Relaxed structures: Im-3m Ta(111) on R3m InSe(0001)

3 cells of Ta(111) on 4 of InSe(0001), with [11-2] along [1-210]; the film is strained by −0.3% and −0.3% in the plane and +0.4% along its normal. The learned potential PET-MAD placed the film on the substrate, for up to three pairs of terminations. DFT then relaxed up to 6 Å on each side of the interface, with the rest of the substrate held and the rest of the film rigid, and the same atoms of each slab alone.

The interface (In24Se24Ta39), relaxed in r2SCAN+rVV10:
87
Lattice="8.044 0 0 -4.022 6.9663 0 0 0 48" pbc="T T F"
Se 0.005 0.006 6.722
Se 4.027 0.006 6.722
Se -2.006 3.489 6.722
Se 2.016 3.489 6.722
In 0.005 2.328 7.995
In 4.027 2.328 7.995
In -2.006 5.812 7.995
In 2.016 5.812 7.995
In 0 2.322 10.791
In 4.022 2.322 10.791
In -2.011 5.805 10.791
In 2.011 5.805 10.791
Se 0 0 12.061
Se 4.022 0 12.061
Se -2.011 3.483 12.061
Se 2.011 3.483 12.061
Se 0 2.322 15.166
Se 4.022 2.322 15.166
Se -2.011 5.805 15.166
Se 2.011 5.805 15.166
In 2.011 1.161 16.435
In 6.033 1.161 16.435
In 0 4.644 16.435
In 4.022 4.644 16.435
In 2.011 1.161 19.223
In 6.033 1.161 19.223
In 0 4.644 19.223
In 4.022 4.644 19.223
Se 0 2.322 20.494
Se 4.022 2.322 20.494
Se -2.011 5.805 20.494
Se 2.011 5.805 20.494
Se 2.011 1.161 23.598
Se 6.033 1.161 23.598
Se 0 4.644 23.598
Se 4.022 4.644 23.598
In 4.001 0.005 24.716
In 6.013 3.441 24.949
In 1.991 3.502 24.965
In 4.017 6.951 24.974
In -0.132 2.919 27.227
In 3.901 3.614 27.275
In 0.844 6.747 27.296
In -3.903 6.781 28.039
Se -1.286 5.124 28.632
Se 2.705 1.394 28.66
Se 5.881 2.015 29.568
Se 1.9 4.549 29.58
Ta 0.533 2.078 30.078
Ta 4.579 4.569 30.073
Ta 0.423 6.771 30.082
Ta 3.164 6.799 30.958
Ta 3.215 2.208 31.08
Ta -0.813 4.44 31.102
Ta -2.214 6.783 31.932
Ta 5.867 2.153 32.114
Ta 1.836 4.488 32.124
Ta 0.507 2.154 32.924
Ta 4.525 4.482 32.934
Ta 0.499 6.807 32.947
Ta 3.171 2.141 33.9
Ta -0.844 4.475 33.93
Ta 3.191 6.786 33.905
Ta 5.86 2.125 34.916
Ta 1.846 4.475 34.916
Ta -2.187 6.788 34.863
Ta 0.5 2.126 35.816
Ta 4.522 4.449 35.816
Ta 0.5 6.771 35.816
Ta 3.181 2.127 36.772
Ta -0.841 4.449 36.772
Ta 3.181 6.771 36.772
Ta 5.863 2.127 37.737
Ta 1.841 4.449 37.737
Ta -2.181 6.771 37.737
Ta 0.501 2.129 38.641
Ta 4.523 4.451 38.641
Ta 0.501 6.773 38.641
Ta 3.183 2.127 39.752
Ta -0.839 4.45 39.752
Ta 3.183 6.772 39.752
Ta 5.862 2.127 40.498
Ta 1.84 4.449 40.498
Ta -2.182 6.771 40.498
Ta 0.496 2.131 41.248
Ta 4.519 4.453 41.248
Ta 0.496 6.775 41.248

The strained slab of Im-3m Ta(111) alone (Ta39), relaxed in r2SCAN+rVV10:
39
Lattice="8.044 0 0 -4.022 6.9663 0 0 0 24" pbc="T T F"
Ta 0.478 2.106 6.59
Ta 4.5 4.428 6.59
Ta 0.478 6.75 6.59
Ta 3.153 2.095 7.323
Ta -0.869 4.418 7.323
Ta 3.153 6.74 7.323
Ta 5.825 2.081 8.094
Ta 1.804 4.403 8.094
Ta -2.219 6.725 8.094
Ta 0.475 2.102 9.192
Ta 4.497 4.424 9.192
Ta 0.475 6.746 9.192
Ta 3.157 2.104 10.101
Ta -0.865 4.426 10.101
Ta 3.157 6.748 10.101
Ta 5.848 2.12 11.029
Ta 1.826 4.442 11.029
Ta -2.196 6.764 11.029
Ta 0.487 2.124 11.994
Ta 4.509 4.446 11.994
Ta 0.487 6.768 11.994
Ta 3.168 2.124 12.95
Ta -0.854 4.447 12.95
Ta 3.168 6.769 12.95
Ta 5.85 2.124 13.915
Ta 1.828 4.446 13.915
Ta -2.194 6.769 13.915
Ta 0.488 2.126 14.819
Ta 4.51 4.448 14.819
Ta 0.488 6.77 14.819
Ta 3.17 2.125 15.931
Ta -0.852 4.447 15.931
Ta 3.17 6.769 15.931
Ta 5.849 2.125 16.676
Ta 1.827 4.447 16.676
Ta -2.195 6.769 16.676
Ta 0.483 2.128 17.426
Ta 4.505 4.451 17.426
Ta 0.483 6.773 17.426
